Relaxed structures from a DFT study of 1,2,4-triazole adsorbed on hydroxylated α-Al2O3(0001), with 15.3 bridging OH per nm²

They can include metastable forms and reference structures, such as a clean host or a free molecule. Learned potentials proposed many of the starting structures, and made any amorphous part.

The free adsorbate (C2H3N3), relaxed in r2SCAN+rVV10:
8
C2H3N3
C 1.192 -0.332 -0.058
N 0.172 -1.192 -0.317
C -0.894 -0.438 -0.141
N -0.52 0.807 0.204
N 0.826 0.897 0.263
H 2.231 -0.615 -0.108
H -1.923 -0.741 -0.25
H -1.085 1.614 0.407

A slab (Al49C2H24N3O84), relaxed in r2SCAN+rVV10 with the first 35 atoms held:
162
Lattice="12.5758 0 0 -6.2879 10.891 0 0 0 28" pbc="T T F"
Al 0.001 0 5
Al 8.085 1.556 5
Al 3.594 3.112 5
Al -0.897 4.668 5
Al 7.187 6.224 5
Al 2.696 7.78 5
Al -1.796 9.335 5
O 11.002 0.59 5.137
O 1.299 1.069 5.137
O 3.871 1.453 5.137
O 6.511 2.146 5.137
O 9.383 2.625 5.137
O -0.621 3.009 5.137
O 2.019 3.702 5.137
O 4.892 4.181 5.137
O 7.464 4.565 5.137
O -2.472 5.258 5.137
O 0.401 5.737 5.137
O 2.972 6.121 5.137
O 5.612 6.814 5.137
O -4.091 7.293 5.137
O -1.519 7.677 5.137
O 1.121 8.369 5.137
O 3.994 8.848 5.137
O 6.565 9.233 5.137
O -3.37 9.925 5.137
O -0.498 10.404 5.137
O 2.074 10.789 5.137
Al 5.391 1.038 6.002
Al 0.899 2.594 6.002
Al 8.984 4.149 6.002
Al 4.492 5.705 6.002
Al 0.001 7.261 6.002
Al -4.49 8.817 6.002
Al 3.594 10.373 6.002
Al 2.695 0.52 6.281
Al 10.78 2.075 6.28
Al 6.288 3.631 6.282
Al 1.798 5.186 6.281
Al -2.694 6.742 6.281
Al 5.391 8.298 6.281
Al 0.9 9.854 6.28
O 4.274 0.065 7.282
O 6.788 0.559 7.278
O 9.597 0.933 7.277
O -0.217 1.622 7.277
O 2.298 2.115 7.277
O 5.104 2.487 7.282
O 7.867 3.177 7.281
O 10.381 3.671 7.278
O 0.614 4.045 7.277
O 3.379 4.733 7.28
O 5.891 5.226 7.279
O 8.699 5.601 7.279
O -1.114 6.289 7.281
O 1.4 6.782 7.278
O 4.209 7.156 7.279
O 6.971 7.845 7.281
O -3.092 8.34 7.28
O -0.283 8.712 7.278
O 2.479 9.4 7.28
O 4.993 9.894 7.277
O -4.773 10.266 7.279
Al 0.002 0 8.149
Al -1.794 9.334 8.144
Al 8.086 1.554 8.15
Al 3.592 3.112 8.157
Al -0.897 4.665 8.15
Al 7.187 6.223 8.153
Al 2.699 7.777 8.151
Al 5.384 1.041 8.612
Al 0.897 2.595 8.611
Al 8.979 4.15 8.612
Al 4.491 5.703 8.614
Al 0.002 7.259 8.609
Al -4.494 8.819 8.614
Al 3.592 10.372 8.61
O 8.361 0.121 9.461
O 11.183 0.476 9.463
O 1.107 0.96 9.454
O 3.865 1.669 9.474
O 6.693 2.032 9.469
O 9.196 2.52 9.464
O -0.623 3.233 9.461
O 2.205 3.594 9.46
O 4.706 4.072 9.47
O 7.463 4.79 9.466
O -2.289 5.146 9.468
O 0.214 5.632 9.466
O 2.972 6.343 9.464
O 5.798 6.701 9.469
O 8.301 7.19 9.468
O -1.521 7.899 9.46
O 1.308 8.255 9.464
O 3.808 8.742 9.466
O 6.564 9.454 9.465
O -3.188 9.815 9.483
O -0.682 10.297 9.465
Al 2.676 0.521 10.4
Al 10.78 2.072 10.384
Al 6.29 3.63 10.392
Al 1.799 5.181 10.385
Al -2.695 6.74 10.386
Al 5.392 8.297 10.391
Al 0.91 9.853 10.378
Al 12.553 0.017 10.717
Al 8.064 1.578 10.722
Al 3.571 3.125 10.735
Al -0.921 4.686 10.721
Al 7.164 6.246 10.726
Al 2.676 7.796 10.722
Al -1.802 9.341 10.704
O 6.941 0.44 11.609
H 4.852 0.629 11.601
O 9.603 1.098 11.565
O -0.426 1.544 11.616
O 2.428 2.002 11.57
H 0.325 2.162 11.625
O 5.118 2.648 11.568
O 7.663 3.097 11.628
O -2.048 3.555 11.607
O 0.619 4.213 11.568
O 3.169 4.65 11.631
O 6.039 5.111 11.61
O 8.708 5.776 11.57
O -1.319 6.211 11.626
O 1.55 6.665 11.612
H -0.559 6.816 11.638
O 4.215 7.321 11.569
O 6.763 7.766 11.63
O -2.925 8.234 11.623
O -0.263 8.869 11.555
O 2.274 9.319 11.627
O 5.138 9.78 11.608
O -4.777 10.461 11.596
O -2.172 10.878 11.624
H 8.418 3.709 11.652
H 3.924 5.262 11.653
H 7.508 8.389 11.672
H 3.031 9.93 11.651
H 7.344 0.153 12.431
H -1.656 3.269 12.435
H 6.419 4.83 12.445
H 1.952 6.373 12.434
H -2.518 7.907 12.429
H 5.532 9.509 12.442
H 9.777 1.349 12.472
H 2.484 1.815 12.515
H 5.272 2.883 12.483
H 0.783 4.471 12.475
H 8.867 6.027 12.48
H 4.388 7.573 12.475
H -0.039 9.07 12.462
H -4.721 10.827 12.488
H -2.47 10.669 13.199
N -2.885 10.752 14.164
N 2.305 0.644 14.267
C -2.601 10.233 15.362
H -1.767 9.573 15.539
C 1.991 0.544 15.553
H 1.142 1.061 15.972
N -3.473 10.644 16.273

A slab (Al49C2H24N3O84), relaxed in r2SCAN+rVV10 with the first 35 atoms held:
162
Lattice="12.5758 0 0 -6.2879 10.891 0 0 0 28" pbc="T T F"
Al 0.001 0 5
Al 8.085 1.556 5
Al 3.594 3.112 5
Al -0.897 4.668 5
Al 7.187 6.224 5
Al 2.696 7.78 5
Al -1.796 9.335 5
O 11.002 0.59 5.137
O 1.299 1.069 5.137
O 3.871 1.453 5.137
O 6.511 2.146 5.137
O 9.383 2.625 5.137
O -0.621 3.009 5.137
O 2.019 3.702 5.137
O 4.892 4.181 5.137
O 7.464 4.565 5.137
O -2.472 5.258 5.137
O 0.401 5.737 5.137
O 2.972 6.121 5.137
O 5.612 6.814 5.137
O -4.091 7.293 5.137
O -1.519 7.677 5.137
O 1.121 8.369 5.137
O 3.994 8.848 5.137
O 6.565 9.233 5.137
O -3.37 9.925 5.137
O -0.498 10.404 5.137
O 2.074 10.789 5.137
Al 5.391 1.038 6.002
Al 0.899 2.594 6.002
Al 8.984 4.149 6.002
Al 4.492 5.705 6.002
Al 0.001 7.261 6.002
Al -4.49 8.817 6.002
Al 3.594 10.373 6.002
Al 2.695 0.52 6.28
Al 10.779 2.075 6.281
Al 6.289 3.631 6.281
Al 1.797 5.188 6.281
Al -2.694 6.742 6.281
Al 5.39 8.298 6.282
Al 0.9 9.854 6.281
O 4.273 0.066 7.28
O 6.788 0.559 7.278
O 9.597 0.933 7.28
O -0.216 1.622 7.28
O 2.298 2.115 7.279
O 5.105 2.488 7.279
O 7.868 3.177 7.281
O 10.382 3.671 7.278
O 0.615 4.044 7.279
O 3.377 4.733 7.28
O 5.891 5.227 7.279
O 8.7 5.601 7.279
O -1.114 6.288 7.279
O 1.4 6.782 7.277
O 4.208 7.156 7.279
O 6.971 7.846 7.282
O -3.093 8.341 7.279
O -0.283 8.712 7.276
O 2.479 9.401 7.279
O 4.993 9.894 7.277
O -4.774 10.269 7.281
Al -0.001 -0.001 8.148
Al 3.594 3.111 8.149
Al -1.793 9.334 8.145
Al 8.086 1.554 8.157
Al -0.898 4.667 8.152
Al 7.189 6.222 8.152
Al 2.696 7.778 8.151
Al 5.39 1.037 8.609
Al 0.894 2.598 8.61
Al 8.98 4.147 8.613
Al 4.49 5.707 8.612
Al 0.001 7.261 8.611
Al -4.493 8.818 8.613
Al 3.587 10.373 8.614
O 8.356 0.119 9.466
O 11.186 0.478 9.466
O 1.112 0.968 9.465
O 3.87 1.673 9.469
O 6.693 2.034 9.467
O 9.195 2.518 9.469
O -0.624 3.232 9.465
O 2.204 3.59 9.467
O 4.707 4.075 9.465
O 7.463 4.79 9.464
O -2.289 5.145 9.467
O 0.214 5.631 9.465
O 2.972 6.343 9.463
O 5.798 6.702 9.469
O 8.299 7.19 9.469
O -1.526 7.897 9.455
O 1.308 8.256 9.461
O 3.811 8.743 9.463
O 6.567 9.458 9.467
O -3.189 9.815 9.481
O -0.689 10.296 9.46
Al 2.687 0.521 10.378
Al 10.776 2.074 10.391
Al 6.294 3.628 10.386
Al 1.798 5.188 10.39
Al -2.695 6.74 10.387
Al 5.391 8.297 10.389
Al 0.899 9.846 10.402
Al 12.55 0.02 10.716
Al 8.059 1.565 10.734
Al 3.575 3.14 10.717
Al -0.921 4.689 10.723
Al 7.164 6.244 10.725
Al 2.675 7.801 10.721
Al -1.8 9.338 10.707
O 4.101 0 11.627
O 6.915 0.444 11.592
H 4.859 0.618 11.571
O 9.606 1.097 11.566
O -0.421 1.541 11.628
O 2.449 2.003 11.606
H 0.321 2.169 11.643
O 5.11 2.654 11.571
O 7.66 3.094 11.629
O -2.049 3.558 11.607
O 0.619 4.211 11.57
O 3.17 4.653 11.629
O 6.041 5.108 11.61
O 8.707 5.775 11.57
O -1.32 6.214 11.623
O 1.545 6.668 11.601
H -0.569 6.832 11.646
O 4.216 7.322 11.567
O 6.764 7.765 11.631
O -2.928 8.234 11.626
O -0.272 8.88 11.56
O 2.274 9.318 11.621
O 5.145 9.779 11.611
O -4.768 10.454 11.589
H 8.418 3.702 11.653
H 3.918 5.274 11.655
H 7.519 8.375 11.665
H 3.016 9.944 11.655
H 2.838 1.767 12.45
H -1.674 3.279 12.445
H 6.435 4.827 12.439
H 1.913 6.407 12.448
H -2.505 7.919 12.43
H 5.539 9.492 12.438
H 7.147 0.16 12.481
H 9.767 1.318 12.482
H 5.284 2.923 12.473
H 0.781 4.479 12.474
H 8.873 6.029 12.477
H 4.375 7.582 12.474
H -0.087 9.096 12.486
H -4.696 10.821 12.47
H -2.01 10.526 13.256
N -1.626 10.298 14.201
N -0.346 9.866 14.283
C -2.147 10.374 15.432
C -0.178 9.7 15.588
H -3.158 10.696 15.628
H 0.756 9.351 15.998
N -1.259 10.002 16.342

A slab (Al49C2H24N3O84), relaxed in r2SCAN+rVV10 with the first 35 atoms held:
162
Lattice="12.5758 0 0 -6.2879 10.891 0 0 0 28" pbc="T T F"
Al 0.001 0 5
Al 8.085 1.556 5
Al 3.594 3.112 5
Al -0.897 4.668 5
Al 7.187 6.224 5
Al 2.696 7.78 5
Al -1.796 9.335 5
O 11.002 0.59 5.137
O 1.299 1.069 5.137
O 3.871 1.453 5.137
O 6.511 2.146 5.137
O 9.383 2.625 5.137
O -0.621 3.009 5.137
O 2.019 3.702 5.137
O 4.892 4.181 5.137
O 7.464 4.565 5.137
O -2.472 5.258 5.137
O 0.401 5.737 5.137
O 2.972 6.121 5.137
O 5.612 6.814 5.137
O -4.091 7.293 5.137
O -1.519 7.677 5.137
O 1.121 8.369 5.137
O 3.994 8.848 5.137
O 6.565 9.233 5.137
O -3.37 9.925 5.137
O -0.498 10.404 5.137
O 2.074 10.789 5.137
Al 5.391 1.038 6.002
Al 0.899 2.594 6.002
Al 8.984 4.149 6.002
Al 4.492 5.705 6.002
Al 0.001 7.261 6.002
Al -4.49 8.817 6.002
Al 3.594 10.373 6.002
Al 2.695 0.521 6.28
Al 10.78 2.075 6.28
Al 6.288 3.631 6.28
Al 1.797 5.187 6.282
Al -2.694 6.742 6.281
Al 5.39 8.298 6.281
Al 0.9 9.854 6.281
O 4.275 0.065 7.279
O 6.791 0.558 7.276
O 9.601 0.931 7.28
O -0.217 1.622 7.278
O 2.297 2.116 7.275
O 5.108 2.489 7.276
O 7.87 3.175 7.28
O 10.38 3.672 7.276
O 0.613 4.046 7.277
O 3.379 4.734 7.279
O 5.891 5.227 7.276
O 8.698 5.602 7.279
O -1.117 6.291 7.283
O 1.397 6.782 7.28
O 4.208 7.157 7.28
O 6.971 7.845 7.281
O -3.093 8.339 7.282
O -0.285 8.711 7.28
O 2.481 9.399 7.282
O 4.996 9.893 7.281
O -4.775 10.267 7.28
Al 8.089 1.551 8.149
Al 7.184 6.221 8.147
Al -1.795 9.338 8.147
Al 0.003 0.004 8.15
Al 3.594 3.111 8.152
Al -0.898 4.666 8.155
Al 2.695 7.776 8.156
Al 5.39 1.041 8.608
Al 0.898 2.603 8.61
Al 8.981 4.146 8.609
Al 4.483 5.704 8.613
Al -0.004 7.261 8.615
Al -4.491 8.819 8.608
Al 3.598 10.369 8.614
O 8.368 0.117 9.465
O 11.194 0.468 9.476
O 1.113 0.965 9.461
O 3.875 1.685 9.452
O 6.702 2.027 9.464
O 9.202 2.517 9.465
O -0.631 3.228 9.455
O 2.208 3.599 9.459
O 4.713 4.076 9.464
O 7.459 4.78 9.46
O -2.293 5.146 9.465
O 0.205 5.632 9.469
O 2.967 6.346 9.467
O 5.794 6.695 9.468
O 8.29 7.188 9.471
O -1.531 7.908 9.471
O 1.304 8.258 9.469
O 3.812 8.742 9.472
O 6.572 9.442 9.472
O -3.193 9.823 9.477
O -0.677 10.299 9.457
Al 2.704 0.557 10.395
Al 10.785 2.07 10.382
Al 6.291 3.61 10.389
Al 1.79 5.185 10.41
Al -2.703 6.743 10.372
Al 5.392 8.289 10.39
Al 0.906 9.85 10.39
Al 8.074 1.567 10.718
Al 3.584 3.153 10.724
Al -0.925 4.701 10.732
Al 7.148 6.203 10.715
Al 2.674 7.794 10.731
Al -1.806 9.379 10.709
Al -6.273 10.884 10.718
H 0.362 2.184 11.496
O 0.611 4.235 11.547
O 4.085 0.005 11.607
O 6.946 0.44 11.605
H 4.829 0.629 11.646
O 9.62 1.101 11.577
O -0.377 1.554 11.602
O 2.439 2.041 11.569
O 5.118 2.643 11.56
O 7.673 3.086 11.624
O -2.039 3.555 11.615
H 8.429 3.697 11.638
O 3.175 4.666 11.626
O 6.033 5.083 11.607
O 8.706 5.779 11.553
O -1.354 6.239 11.618
O 1.534 6.679 11.6
O 4.221 7.326 11.571
O 6.751 7.712 11.649
O -3.004 8.29 11.619
O -0.288 8.881 11.572
O 2.274 9.319 11.63
O 5.18 9.773 11.627
H 3.917 5.292 11.655
H -0.587 6.838 11.654
H 7.594 8.181 11.66
H 3.021 9.939 11.661
O -4.744 10.568 11.653
H -4.31 9.736 11.864
H 7.321 0.165 12.445
H 2.702 1.705 12.429
H 6.403 4.809 12.449
H -2.622 7.99 12.45
H 5.585 9.48 12.447
H 9.74 1.412 12.475
H 5.272 2.868 12.477
H -1.653 3.329 12.466
H 0.767 4.16 12.497
H 8.91 5.928 12.475
H 1.835 6.37 12.457
H 4.375 7.57 12.483
H -0.124 9.144 12.477
H 0.29 1.444 13.283
N 0.804 1.834 14.083
N 0.75 3.167 14.296
H 1.96 0.231 14.873
C 1.725 1.284 14.884
C 1.651 3.338 15.253
N 2.281 2.209 15.653
H 1.856 4.311 15.671

A slab (Al49C2H24N3O84), relaxed in r2SCAN+rVV10 with the first 35 atoms held:
162
Lattice="12.5758 0 0 -6.2879 10.891 0 0 0 28" pbc="T T F"
Al 0.001 0 5
Al 8.085 1.556 5
Al 3.594 3.112 5
Al -0.897 4.668 5
Al 7.187 6.224 5
Al 2.696 7.78 5
Al -1.796 9.335 5
O 11.002 0.59 5.137
O 1.299 1.069 5.137
O 3.871 1.453 5.137
O 6.511 2.146 5.137
O 9.383 2.625 5.137
O -0.621 3.009 5.137
O 2.019 3.702 5.137
O 4.892 4.181 5.137
O 7.464 4.565 5.137
O -2.472 5.258 5.137
O 0.401 5.737 5.137
O 2.972 6.121 5.137
O 5.612 6.814 5.137
O -4.091 7.293 5.137
O -1.519 7.677 5.137
O 1.121 8.369 5.137
O 3.994 8.848 5.137
O 6.565 9.233 5.137
O -3.37 9.925 5.137
O -0.498 10.404 5.137
O 2.074 10.789 5.137
Al 5.391 1.038 6.002
Al 0.899 2.594 6.002
Al 8.984 4.149 6.002
Al 4.492 5.705 6.002
Al 0.001 7.261 6.002
Al -4.49 8.817 6.002
Al 3.594 10.373 6.002
Al 2.695 0.519 6.28
Al 10.78 2.075 6.28
Al 6.289 3.631 6.28
Al 1.797 5.187 6.282
Al -2.694 6.742 6.281
Al 5.39 8.299 6.282
Al 0.899 9.854 6.281
O 4.276 0.065 7.281
O 6.789 0.559 7.279
O 9.598 0.933 7.279
O -0.217 1.621 7.278
O 2.298 2.115 7.277
O 5.107 2.49 7.278
O 7.867 3.177 7.281
O 10.38 3.671 7.277
O 0.614 4.044 7.278
O 3.378 4.734 7.28
O 5.891 5.227 7.278
O 8.699 5.601 7.279
O -1.115 6.288 7.281
O 1.399 6.782 7.28
O 4.207 7.156 7.281
O 6.969 7.845 7.281
O -3.093 8.338 7.279
O -0.283 8.712 7.279
O 2.479 9.4 7.282
O 4.992 9.894 7.279
O -4.775 10.267 7.279
Al 8.087 1.555 8.15
Al 3.594 3.11 8.147
Al 0.001 0 8.151
Al -0.898 4.665 8.154
Al 7.187 6.222 8.15
Al 2.694 7.777 8.154
Al -1.794 9.332 8.152
Al 5.388 1.037 8.609
Al 0.895 2.597 8.611
Al 8.982 4.151 8.61
Al 4.487 5.708 8.612
Al -0.003 7.259 8.614
Al -4.494 8.818 8.612
Al 3.591 10.371 8.612
O 8.36 0.12 9.465
O 11.183 0.475 9.469
O 1.108 0.963 9.459
O 3.874 1.677 9.46
O 6.693 2.033 9.47
O 9.194 2.52 9.466
O -0.629 3.23 9.457
O 2.207 3.593 9.462
O 4.709 4.079 9.467
O 7.463 4.789 9.464
O -2.29 5.145 9.468
O 0.212 5.628 9.468
O 2.969 6.342 9.47
O 5.795 6.7 9.471
O 8.298 7.188 9.466
O -1.522 7.902 9.463
O 1.305 8.257 9.468
O 3.806 8.743 9.47
O 6.563 9.455 9.464
O -3.187 9.815 9.469
O -0.685 10.301 9.468
Al 2.69 0.518 10.38
Al 10.78 2.073 10.382
Al 6.292 3.631 10.379
Al 1.791 5.182 10.401
Al -2.692 6.742 10.387
Al 5.39 8.297 10.389
Al 0.899 9.85 10.385
Al 12.556 0.018 10.723
Al 8.061 1.574 10.72
Al 3.574 3.134 10.711
Al -0.919 4.688 10.729
Al 7.165 6.247 10.722
Al 2.673 7.795 10.728
Al -1.821 9.359 10.725
O 6.942 0.441 11.617
H 4.83 0.605 11.638
O 9.602 1.1 11.572
O -0.424 1.547 11.618
O 2.441 2.002 11.579
H 0.331 2.16 11.616
O 5.111 2.657 11.577
O 7.664 3.097 11.629
O -2.048 3.555 11.611
H 8.42 3.709 11.644
O 0.622 4.214 11.555
O 3.176 4.65 11.636
O 6.05 5.106 11.621
H 3.919 5.278 11.647
O 8.704 5.768 11.569
O -1.328 6.211 11.626
O 1.537 6.67 11.601
O 4.216 7.32 11.572
O 6.764 7.767 11.629
O -2.947 8.226 11.608
O -0.279 8.882 11.567
O 2.273 9.319 11.632
O 5.145 9.778 11.618
O -4.769 10.448 11.576
O -2.216 10.886 11.633
H -0.567 6.816 11.652
H 7.517 8.383 11.654
H 3.028 9.931 11.652
H 7.364 0.138 12.425
H 2.833 1.668 12.387
H -1.647 3.289 12.442
H 6.495 4.815 12.421
H -2.558 7.943 12.439
H 5.56 9.486 12.434
H 9.753 1.395 12.469
H 5.279 2.996 12.455
H 0.808 4.252 12.498
H 8.878 6.032 12.472
H 1.853 6.376 12.457
H 4.379 7.592 12.475
H -0.105 9.13 12.474
H -4.619 10.701 12.491
H -0.175 1.662 14.312
C 0.858 1.951 14.417
N 1.285 3.24 14.371
C 2.594 3.122 14.491
H 3.314 3.923 14.462
N 1.812 1.048 14.558
N 2.923 1.825 14.611
H 3.83 1.392 14.684
